Relaxed crystal structures

NbOIBr (C2), relaxed in r2SCAN+rVV10:
{"group": "C2", "cell": {"a": 14.437, "b": 3.884, "c": 7.332, "beta": 104.71}, "sites": [["Nb", "4c", 0.0002, 0, 0.2054], ["O", "4c", 0.0003, 0.4706, 0.2112], ["I", "4c", 0.1366, 0.9619, 0.5687], ["Br", "4c", 0.1506, 0.9659, 0.0748]]}

NbOCl2 (C2), relaxed in r2SCAN+rVV10:
{"group": "C2", "cell": {"a": 12.893, "b": 3.873, "c": 6.698, "beta": 105.65}, "sites": [["Nb", "4c", -0.0003, 0, 0.2189], ["O", "4c", -0.0012, 0.4674, 0.2274], ["Cl", "4c", 0.1353, 0.9561, 0.5691], ["Cl", "4c", 0.1564, 0.9621, 0.0827]]}

NbOBr2 (C2), relaxed in r2SCAN+rVV10:
{"group": "C2", "cell": {"a": 13.947, "b": 3.874, "c": 7.014, "beta": 105.41}, "sites": [["Nb", "4c", -0.0004, 0, 0.2142], ["O", "4c", -0.001, 0.4692, 0.2211], ["Br", "4c", 0.1323, 0.9583, 0.5688], ["Br", "4c", 0.1557, 0.9639, 0.084]]}

BiNbO2Cl4 (Pm), relaxed in r2SCAN+rVV10:
{"group": "Pm", "cell": {"a": 4.106, "b": 3.756, "c": 12.247, "beta": 98.98}, "sites": [["Bi", "1a", 0, 0, 0], ["Nb", "1b", 0.2651, 0.5, 0.4161], ["O", "1a", 0.177, 0, 0.3809], ["O", "1b", 0.686, 0.5, 0.4007], ["Cl", "1a", 0.8979, 0, 0.7957], ["Cl", "1b", 0.0637, 0.5, 0.1723], ["Cl", "1b", 0.3049, 0.5, 0.6047], ["Cl", "1b", 0.4704, 0.5, 0.9453]]}

BiPdNbO5 (Pm), relaxed in r2SCAN+rVV10:
{"group": "Pm", "cell": {"a": 3.912, "b": 3.93, "c": 7.754, "beta": 100.88}, "sites": [["Bi", "1a", 0, 0, 0], ["Pd", "1b", 0.4186, 0.5, 0.7762], ["Nb", "1b", 0.4964, 0.5, 0.3125], ["O", "1a", 0.3206, 0, 0.7936], ["O", "1a", 0.4228, 0, 0.2516], ["O", "1b", 0.293, 0.5, 0.0125], ["O", "1b", 0.559, 0.5, 0.5455], ["O", "1b", 0.95, 0.5, 0.2652]]}

BiPtNbO5 (Pm), relaxed in r2SCAN+rVV10:
{"group": "Pm", "cell": {"a": 3.941, "b": 3.918, "c": 7.726, "beta": 101.06}, "sites": [["Bi", "1a", 0, 0, 0], ["Pt", "1b", 0.4418, 0.5, 0.7799], ["Nb", "1b", 0.5098, 0.5, 0.3112], ["O", "1a", 0.3303, 0, 0.7913], ["O", "1a", 0.4328, 0, 0.2523], ["O", "1b", 0.3038, 0.5, 0.0141], ["O", "1b", 0.5663, 0.5, 0.5461], ["O", "1b", 0.9596, 0.5, 0.2649]]}

PdNbSbO5 (Pm), relaxed in r2SCAN+rVV10:
{"group": "Pm", "cell": {"a": 3.988, "b": 3.922, "c": 7.619, "beta": 102.26}, "sites": [["Sb", "1a", 0.055, 0, 0], ["Pd", "1b", 0.4243, 0.5, 0.7806], ["Nb", "1b", 0.5268, 0.5, 0.3152], ["O", "1a", 0.3151, 0, 0.7967], ["O", "1a", 0.4308, 0, 0.2432], ["O", "1b", 0.2891, 0.5, 0.0172], ["O", "1b", 0.5814, 0.5, 0.5534], ["O", "1b", 0.9699, 0.5, 0.2818]]}

BiNiNbO5 (Pm), relaxed in r2SCAN+rVV10:
{"group": "Pm", "cell": {"a": 3.924, "b": 3.784, "c": 7.514, "beta": 100.47}, "sites": [["Bi", "1a", 0, 0, 0], ["Ni", "1b", 0.4138, 0.5, 0.7852], ["Nb", "1b", 0.5096, 0.5, 0.3331], ["O", "1a", 0.3213, 0, 0.7892], ["O", "1a", 0.4257, 0, 0.2617], ["O", "1b", 0.3068, 0.5, 0.0122], ["O", "1b", 0.5691, 0.5, 0.5741], ["O", "1b", 0.9603, 0.5, 0.2832]]}
